Relaxed structures from a DFT study of interstitial H at the prismatic ⟨a⟩ edge dislocation in Co (P63/mmc)

They can include metastable forms and reference structures, such as a clean host or a free molecule. Learned potentials proposed many of the starting structures, and made any amorphous part.

The defect in the dipole's cell (Co648H, net moment 1072.4 μB), relaxed in RPBE with the first 424 atoms held:
649
Lattice="34.2018 0 0 1.196 26.1624 0 0 0 8.156" pbc="T T T"
Co 23.13 1.136 0.001
Co 20.522 1.218 0.001
Co 17.907 1.325 0.001
Co 15.282 1.448 0.001
Co 2.027 1.491 0.001
Co 4.681 1.609 0.001
Co 12.645 1.569 0.001
Co 7.336 1.68 0.001
Co 10.004 1.654 0.001
Co 21.863 3.33 0.001
Co 24.433 3.286 0.001
Co 27.003 3.29 0.001
Co 19.279 3.416 0.001
Co 32.184 3.433 0.001
Co 0.604 3.548 0.001
Co 16.681 3.523 0.001
Co 14.055 3.643 0.001
Co 3.256 3.677 0.001
Co 5.948 3.788 0.001
Co 8.689 3.794 0.001
Co 11.393 3.764 0.001
Co 20.625 5.539 0.001
Co 23.17 5.476 0.001
Co 25.712 5.454 0
Co 28.258 5.478 0
Co 30.814 5.542 0
Co 18.069 5.632 0.001
Co 33.387 5.639 0
Co 15.489 5.74 0.001
Co 1.791 5.756 0
Co 4.462 5.893 0
Co 12.86 5.859 0.001
Co 7.307 5.96 0.001
Co 10.089 5.976 0.001
Co 24.451 7.643 0
Co 26.961 7.641 0
Co 21.945 7.691 0.001
Co 29.471 7.686 0
Co 19.448 7.778 0.001
Co 31.973 7.774 0
Co 16.964 7.889 0.001
Co 34.456 7.896 0.001
Co 14.511 8.026 0.001
Co 2.693 8.055 0.001
Co 12.108 8.194 0.001
Co 5.075 8.252 0.001
Co 7.418 8.374 0.002
Co 9.756 8.363 0.001
Co 25.699 9.824 0
Co 28.177 9.848 0
Co 20.755 9.941 0.001
Co 23.222 9.857 0
Co 18.301 10.056 0.001
Co 1.332 10.203 0.001
Co 15.864 10.191 0.001
Co 13.442 10.341 0.001
Co 3.75 10.373 0.001
Co 6.172 10.517 0.001
Co 11.025 10.488 0.001
Co 8.597 10.565 0.001
Co 24.464 12.03 0
Co 22.016 12.106 0.001
Co 19.579 12.227 0.001
Co 17.148 12.363 0.001
Co 14.72 12.501 0.001
Co 4.905 12.645 0.001
Co 12.286 12.629 0.001
Co 7.365 12.718 0.001
Co 9.833 12.71 0.001
Co 20.83 14.395 0.001
Co 18.404 14.535 0.001
Co 15.973 14.668 0.001
Co 13.531 14.785 0.001
Co 6.114 14.875 0.001
Co 8.594 14.902 0.001
Co 11.071 14.87 0.001
Co 19.679 16.699 0.001
Co 17.246 16.829 0.001
Co 14.794 16.94 0.001
Co 12.322 17.026 0.001
Co 7.337 17.072 0.001
Co 9.833 17.072 0.001
Co 21.021 18.854 0.001
Co 18.587 18.973 0.001
Co 16.109 19.079 0.001
Co 8.577 19.248 0.001
Co 11.097 19.229 0.001
Co 13.61 19.169 0.001
Co 20.099 21.076 0.001
Co 17.513 21.182 0.001
Co 14.95 21.284 0.001
Co 7.291 21.399 0.001
Co 9.845 21.406 0.001
Co 12.396 21.365 0.001
Co 21.553 23.127 0.001
Co 18.925 23.246 0.001
Co 16.319 23.366 0.001
Co 11.141 23.542 0.001
Co 13.726 23.47 0.001
Co 8.561 23.56 0.001
Co 20.338 25.301 0.001
Co 17.711 25.425 0.001
Co 15.089 25.548 0.001
Co 12.473 25.646 0.001
Co 7.243 25.683 0.001
Co 9.857 25.705 0.001
Co 21.805 0.52 2.04
Co 19.189 0.621 2.04
Co 16.566 0.744 2.04
Co 3.376 0.924 2.04
Co 13.939 0.867 2.04
Co 6.025 1.021 2.04
Co 8.662 1.047 2.04
Co 11.309 0.97 2.04
Co 23.138 2.623 2.04
Co 25.718 2.604 2.04
Co 20.552 2.698 2.04
Co 17.96 2.802 2.04
Co 15.352 2.922 2.04
Co 1.942 2.969 2.04
Co 12.724 3.042 2.04
Co 4.597 3.087 2.04
Co 10.064 3.137 2.04
Co 7.308 3.195 2.04
Co 21.884 4.802 2.04
Co 24.435 4.759 2.039
Co 26.988 4.764 2.04
Co 29.547 4.817 2.04
Co 19.329 4.884 2.04
Co 32.116 4.905 2.04
Co 0.498 5.011 2.04
Co 16.766 4.986 2.04
Co 3.113 5.12 2.04
Co 14.178 5.092 2.04
Co 5.794 5.2 2.04
Co 8.76 5.176 2.04
Co 11.54 5.184 2.04
Co 23.183 6.936 2.039
Co 25.704 6.915 2.039
Co 28.227 6.94 2.039
Co 20.671 6.998 2.04
Co 30.746 7.003 2.039
Co 18.172 7.089 2.04
Co 33.251 7.098 2.04
Co 1.523 7.213 2.04
Co 15.695 7.195 2.04
Co 3.937 7.349 2.04
Co 13.263 7.314 2.04
Co 10.896 7.438 2.04
Co 6.281 7.463 2.041
Co 8.582 7.479 2.041
Co 21.96 9.141 2.04
Co 24.448 9.093 2.039
Co 26.944 9.091 2.039
Co 29.437 9.137 2.039
Co 19.489 9.227 2.04
Co 31.914 9.225 2.04
Co 17.037 9.339 2.04
Co 34.367 9.346 2.04
Co 2.593 9.495 2.04
Co 14.605 9.47 2.04
Co 12.192 9.616 2.04
Co 5.001 9.655 2.04
Co 9.791 9.741 2.04
Co 7.399 9.761 2.041
Co 23.212 11.297 2.04
Co 25.688 11.263 2.039
Co 20.752 11.383 2.04
Co 18.31 11.501 2.04
Co 15.879 11.634 2.04
Co 3.734 11.798 2.04
Co 13.454 11.774 2.04
Co 6.161 11.919 2.04
Co 11.028 11.897 2.04
Co 8.596 11.958 2.04
Co 21.997 13.539 2.04
Co 19.564 13.668 2.04
Co 17.136 13.806 2.04
Co 14.705 13.942 2.04
Co 7.362 14.142 2.04
Co 9.819 14.136 2.04
Co 12.267 14.062 2.04
Co 20.842 15.829 2.04
Co 18.42 15.979 2.04
Co 15.982 16.112 2.04
Co 13.528 16.227 2.04
Co 8.584 16.34 2.04
Co 11.061 16.309 2.04
Co 19.773 18.144 2.04
Co 17.318 18.279 2.04
Co 14.834 18.39 2.04
Co 7.321 18.523 2.04
Co 9.83 18.522 2.04
Co 12.336 18.475 2.04
Co 18.789 20.428 2.04
Co 16.21 20.536 2.04
Co 13.654 20.628 2.04
Co 8.568 20.71 2.04
Co 11.11 20.689 2.04
Co 20.222 22.526 2.04
Co 17.597 22.646 2.04
Co 12.416 22.836 2.04
Co 14.999 22.752 2.04
Co 7.276 22.873 2.04
Co 9.846 22.879 2.04
Co 21.631 24.599 2.04
Co 18.995 24.721 2.04
Co 16.37 24.843 2.04
Co 5.953 25.005 2.04
Co 8.555 25.049 2.04
Co 11.148 25.03 2.04
Co 13.756 24.95 2.04
Co 23.13 1.136 4.079
Co 20.522 1.218 4.079
Co 17.907 1.325 4.079
Co 15.282 1.448 4.079
Co 2.027 1.491 4.079
Co 4.681 1.609 4.079
Co 12.645 1.569 4.079
Co 7.336 1.68 4.079
Co 10.004 1.654 4.079
Co 21.863 3.33 4.079
Co 24.433 3.286 4.079
Co 27.003 3.29 4.079
Co 19.279 3.416 4.079
Co 32.184 3.433 4.079
Co 0.604 3.548 4.078
Co 16.681 3.523 4.079
Co 14.055 3.643 4.079
Co 3.256 3.677 4.079
Co 5.948 3.788 4.079
Co 8.689 3.794 4.079
Co 11.393 3.764 4.079
Co 20.625 5.539 4.079
Co 23.17 5.476 4.079
Co 25.712 5.454 4.078
Co 28.258 5.478 4.078
Co 30.814 5.542 4.078
Co 18.069 5.632 4.079
Co 33.387 5.639 4.078
Co 15.489 5.74 4.079
Co 1.791 5.756 4.078
Co 4.462 5.893 4.078
Co 12.86 5.859 4.079
Co 7.307 5.96 4.079
Co 10.089 5.976 4.079
Co 24.451 7.643 4.078
Co 26.961 7.641 4.078
Co 21.945 7.691 4.079
Co 29.471 7.686 4.078
Co 19.448 7.778 4.079
Co 31.973 7.774 4.078
Co 16.964 7.889 4.079
Co 34.456 7.897 4.079
Co 14.511 8.026 4.079
Co 2.693 8.055 4.079
Co 12.108 8.194 4.079
Co 5.075 8.252 4.079
Co 7.418 8.374 4.08
Co 9.756 8.363 4.079
Co 25.699 9.824 4.078
Co 28.177 9.848 4.078
Co 20.755 9.941 4.079
Co 23.222 9.857 4.078
Co 18.301 10.056 4.079
Co 1.332 10.203 4.079
Co 15.864 10.191 4.079
Co 13.442 10.341 4.079
Co 3.75 10.373 4.079
Co 6.172 10.517 4.079
Co 11.025 10.488 4.079
Co 8.597 10.565 4.079
Co 24.464 12.03 4.078
Co 22.016 12.106 4.079
Co 19.579 12.227 4.079
Co 17.148 12.363 4.079
Co 14.72 12.501 4.079
Co 4.905 12.645 4.079
Co 12.286 12.629 4.079
Co 7.365 12.718 4.079
Co 9.833 12.71 4.079
Co 20.83 14.395 4.079
Co 18.404 14.535 4.079
Co 15.973 14.668 4.079
Co 13.531 14.785 4.079
Co 6.114 14.875 4.079
Co 8.594 14.902 4.079
Co 11.071 14.87 4.079
Co 19.679 16.699 4.079
Co 17.246 16.829 4.079
Co 14.794 16.94 4.079
Co 12.322 17.026 4.079
Co 7.337 17.072 4.079
Co 9.833 17.072 4.079
Co 21.021 18.854 4.079
Co 18.587 18.973 4.079
Co 16.109 19.079 4.079
Co 8.577 19.248 4.079
Co 11.097 19.229 4.079
Co 13.61 19.169 4.079
Co 20.099 21.076 4.079
Co 17.513 21.182 4.079
Co 14.95 21.284 4.079
Co 7.291 21.399 4.079
Co 9.845 21.406 4.079
Co 12.396 21.365 4.079
Co 21.553 23.127 4.079
Co 18.925 23.246 4.079
Co 16.319 23.366 4.079
Co 11.141 23.542 4.079
Co 13.726 23.47 4.079
Co 8.561 23.56 4.079
Co 20.338 25.301 4.079
Co 17.711 25.425 4.079
Co 15.089 25.548 4.079
Co 12.473 25.646 4.079
Co 7.243 25.683 4.079
Co 9.857 25.705 4.079
Co 21.805 0.52 6.118
Co 19.189 0.621 6.118
Co 16.566 0.744 6.118
Co 3.376 0.924 6.118
Co 13.939 0.867 6.118
Co 6.025 1.021 6.118
Co 8.662 1.047 6.118
Co 11.309 0.97 6.118
Co 23.138 2.623 6.118
Co 25.718 2.604 6.118
Co 20.552 2.698 6.118
Co 17.96 2.802 6.118
Co 15.352 2.922 6.118
Co 1.942 2.969 6.118
Co 12.724 3.042 6.118
Co 4.597 3.087 6.118
Co 10.064 3.137 6.118
Co 7.308 3.195 6.118
Co 21.884 4.802 6.118
Co 24.435 4.759 6.117
Co 26.988 4.764 6.118
Co 29.547 4.817 6.118
Co 19.329 4.884 6.118
Co 32.116 4.905 6.118
Co 0.498 5.011 6.118
Co 16.766 4.986 6.118
Co 3.113 5.12 6.118
Co 14.178 5.092 6.118
Co 5.794 5.2 6.118
Co 8.76 5.176 6.118
Co 11.54 5.184 6.118
Co 23.183 6.936 6.117
Co 25.704 6.915 6.117
Co 28.227 6.94 6.117
Co 20.671 6.998 6.118
Co 30.746 7.003 6.117
Co 18.172 7.089 6.118
Co 33.251 7.098 6.118
Co 1.523 7.213 6.118
Co 15.695 7.195 6.118
Co 3.937 7.349 6.118
Co 13.263 7.314 6.118
Co 10.896 7.438 6.118
Co 6.281 7.463 6.119
Co 8.582 7.479 6.119
Co 21.96 9.141 6.118
Co 24.448 9.093 6.117
Co 26.944 9.091 6.117
Co 29.437 9.137 6.117
Co 19.489 9.227 6.118
Co 31.914 9.225 6.118
Co 17.037 9.339 6.118
Co 34.367 9.346 6.118
Co 2.593 9.495 6.118
Co 14.605 9.47 6.118
Co 12.192 9.616 6.118
Co 5.001 9.655 6.118
Co 9.791 9.741 6.118
Co 7.399 9.761 6.119
Co 23.212 11.297 6.118
Co 25.688 11.263 6.117
Co 20.752 11.383 6.118
Co 18.31 11.501 6.118
Co 15.879 11.634 6.118
Co 3.734 11.798 6.118
Co 13.454 11.774 6.118
Co 6.161 11.919 6.118
Co 11.028 11.897 6.118
Co 8.596 11.958 6.118
Co 21.997 13.539 6.118
Co 19.564 13.668 6.118
Co 17.136 13.806 6.118
Co 14.705 13.942 6.118
Co 7.362 14.142 6.118
Co 9.819 14.136 6.118
Co 12.267 14.062 6.118
Co 20.842 15.829 6.118
Co 18.42 15.979 6.118
Co 15.982 16.112 6.118
Co 13.528 16.227 6.118
Co 8.584 16.34 6.118
Co 11.061 16.309 6.118
Co 19.773 18.144 6.118
Co 17.318 18.279 6.118
Co 14.834 18.39 6.118
Co 7.321 18.523 6.118
Co 9.83 18.522 6.118
Co 12.336 18.475 6.118
Co 18.789 20.428 6.118
Co 16.21 20.536 6.118
Co 13.654 20.628 6.118
Co 8.568 20.71 6.118
Co 11.11 20.689 6.118
Co 20.222 22.526 6.118
Co 17.597 22.646 6.118
Co 12.416 22.836 6.118
Co 14.999 22.752 6.118
Co 7.276 22.873 6.118
Co 9.846 22.879 6.118
Co 21.631 24.599 6.118
Co 18.995 24.721 6.118
Co 16.37 24.843 6.118
Co 5.953 25.005 6.118
Co 8.555 25.049 6.118
Co 11.148 25.03 6.118
Co 13.756 24.95 6.118
Co 25.723 1.115 0.001
Co 28.326 1.157 0.001
Co 30.948 1.249 0.001
Co 33.584 1.365 0.001
Co 29.584 3.343 0.001
Co 30.647 9.927 0
Co 33.101 10.05 0.001
Co 26.92 12.019 0
Co 29.372 12.083 0
Co 31.811 12.205 0
Co 34.24 12.358 0.001
Co 2.466 12.514 0.001
Co 25.686 14.206 0
Co 28.12 14.238 -0.001
Co 23.254 14.27 0
Co 32.975 14.513 0.001
Co 1.202 14.665 0.002
Co 3.648 14.792 0.001
Co 24.491 16.425 0
Co 29.277 16.494 -0.001
Co 22.091 16.553 0.001
Co 34.117 16.814 0.002
Co 2.369 16.936 0.002
Co 4.845 17.025 0.001
Co 23.384 18.729 0
Co 27.987 18.696 0.005
Co 1.033 19.065 0.003
Co 3.537 19.159 0.002
Co 6.055 19.223 0.001
Co 22.736 20.984 0.001
Co 25.516 20.989 0.001
Co 2.168 21.259 0.003
Co 4.734 21.346 0.002
Co 24.214 23.029 0.001
Co 26.966 22.973 0.001
Co 29.675 23.077 0.002
Co 32.339 23.196 0.004
Co 34.972 23.321 0.002
Co 3.38 23.431 0.002
Co 5.976 23.519 0.001
Co 25.615 25.12 0.001
Co 28.251 25.144 0.001
Co 22.968 25.197 0.001
Co 30.901 25.238 0.001
Co 33.55 25.358 0.002
Co 1.99 25.484 0.001
Co 4.622 25.601 0.001
H 31.331 19.632 1.088
Co 24.42 0.46 2.04
Co 27.034 0.48 2.04
Co 29.657 0.563 2.04
Co 32.292 0.683 2.04
Co 0.733 0.809 2.04
Co 28.303 2.645 2.04
Co 30.901 2.733 2.04
Co 33.513 2.846 2.04
Co 28.168 11.286 2.039
Co 30.635 11.368 2.039
Co 33.081 11.493 2.04
Co 1.31 11.643 2.04
Co 26.915 13.443 2.039
Co 24.448 13.456 2.039
Co 29.376 13.513 2.039
Co 31.818 13.644 2.039
Co 34.246 13.799 2.04
Co 2.473 13.952 2.041
Co 4.911 14.076 2.04
Co 25.683 15.598 2.039
Co 28.107 15.642 2.038
Co 23.257 15.679 2.039
Co 30.531 15.781 2.038
Co 32.952 15.955 2.04
Co 1.184 16.108 2.041
Co 3.636 16.233 2.041
Co 6.106 16.314 2.04
Co 24.524 17.804 2.039
Co 26.858 17.787 2.039
Co 29.2 17.897 2.042
Co 22.174 17.976 2.04
Co 34.038 18.261 2.044
Co 2.312 18.387 2.042
Co 4.813 18.475 2.041
Co 24.183 20.19 2.037
Co 26.972 20.201 2.038
Co 21.416 20.31 2.04
Co 29.791 20.274 2.05
Co 35.106 20.525 2.042
Co 3.471 20.62 2.041
Co 6.024 20.685 2.041
Co 22.883 22.404 2.04
Co 25.587 22.37 2.04
Co 28.326 22.377 2.039
Co 31.023 22.496 2.045
Co 33.687 22.628 2.042
Co 2.099 22.731 2.042
Co 4.697 22.819 2.041
Co 24.272 24.513 2.04
Co 26.939 24.486 2.04
Co 29.595 24.556 2.04
Co 32.253 24.676 2.041
Co 34.903 24.805 2.041
Co 3.333 24.915 2.041
Co 31.592 18.081 2.052
Co 32.544 20.435 2.077
Co 25.723 1.115 4.079
Co 28.325 1.156 4.079
Co 30.948 1.248 4.079
Co 33.583 1.364 4.079
Co 29.584 3.343 4.079
Co 30.647 9.927 4.078
Co 33.101 10.05 4.079
Co 26.92 12.02 4.078
Co 29.372 12.083 4.078
Co 31.811 12.206 4.078
Co 34.24 12.358 4.079
Co 2.466 12.515 4.079
Co 25.687 14.206 4.078
Co 28.121 14.241 4.077
Co 23.255 14.27 4.078
Co 30.55 14.359 4.078
Co 32.974 14.515 4.078
Co 1.202 14.666 4.08
Co 3.648 14.792 4.079
Co 24.493 16.426 4.078
Co 26.885 16.401 4.078
Co 29.283 16.501 4.074
Co 22.091 16.554 4.079
Co 31.691 16.661 4.075
Co 34.119 16.814 4.081
Co 2.369 16.936 4.08
Co 4.845 17.025 4.08
Co 23.389 18.731 4.078
Co 25.702 18.685 4.078
Co 28.002 18.697 4.075
Co 30.344 18.809 4.086
Co 32.764 18.946 4.078
Co 1.033 19.064 4.081
Co 3.537 19.159 4.08
Co 6.055 19.223 4.08
Co 22.736 20.984 4.079
Co 25.507 20.987 4.078
Co 28.476 20.964 4.074
Co 31.165 21.043 4.083
Co 33.793 21.155 4.086
Co 2.168 21.259 4.081
Co 4.734 21.346 4.08
Co 24.212 23.031 4.079
Co 26.966 22.968 4.078
Co 29.679 23.074 4.079
Co 32.339 23.193 4.079
Co 34.972 23.32 4.082
Co 3.38 23.431 4.08
Co 5.976 23.519 4.079
Co 25.615 25.118 4.079
Co 28.252 25.141 4.079
Co 22.968 25.198 4.079
Co 30.901 25.236 4.079
Co 33.549 25.356 4.08
Co 1.99 25.484 4.08
Co 4.622 25.601 4.079
Co 24.421 0.46 6.118
Co 27.035 0.479 6.118
Co 29.658 0.562 6.118
Co 32.292 0.681 6.118
Co 0.731 0.807 6.118
Co 28.304 2.644 6.118
Co 30.901 2.732 6.118
Co 33.513 2.846 6.118
Co 28.168 11.287 6.117
Co 30.635 11.368 6.117
Co 33.081 11.493 6.118
Co 1.31 11.643 6.118
Co 26.916 13.444 6.117
Co 24.448 13.456 6.117
Co 29.376 13.514 6.116
Co 31.818 13.644 6.118
Co 34.246 13.8 6.118
Co 2.472 13.953 6.118
Co 4.911 14.077 6.118
Co 25.683 15.599 6.116
Co 28.108 15.641 6.115
Co 23.257 15.679 6.117
Co 30.531 15.784 6.117
Co 32.951 15.954 6.117
Co 1.182 16.11 6.119
Co 3.635 16.233 6.119
Co 6.105 16.314 6.118
Co 24.525 17.804 6.116
Co 26.862 17.788 6.116
Co 29.201 17.9 6.112
Co 22.174 17.976 6.117
Co 31.592 18.099 6.113
Co 34.028 18.265 6.125
Co 2.309 18.386 6.119
Co 4.811 18.475 6.119
Co 24.184 20.19 6.119
Co 26.967 20.203 6.115
Co 21.416 20.31 6.118
Co 29.812 20.268 6.117
Co 32.495 20.407 6.115
Co 35.099 20.522 6.122
Co 3.468 20.619 6.119
Co 6.023 20.685 6.118
Co 22.883 22.404 6.118
Co 25.587 22.37 6.117
Co 28.327 22.375 6.116
Co 31.022 22.486 6.121
Co 33.677 22.617 6.121
Co 2.097 22.729 6.12
Co 4.696 22.819 6.119
Co 24.272 24.513 6.118
Co 26.94 24.484 6.117
Co 29.596 24.553 6.118
Co 32.252 24.672 6.118
Co 34.899 24.8 6.119
Co 3.332 24.914 6.119
Co 30.313 18.773 8.109
Co 28.466 20.965 8.15
Co 31.157 21.062 8.137
Co 30.549 14.358 8.155
Co 26.881 16.4 8.155
Co 31.689 16.655 8.151
Co 25.692 18.685 8.154
Co 32.767 18.943 8.153
Co 33.792 21.157 8.153
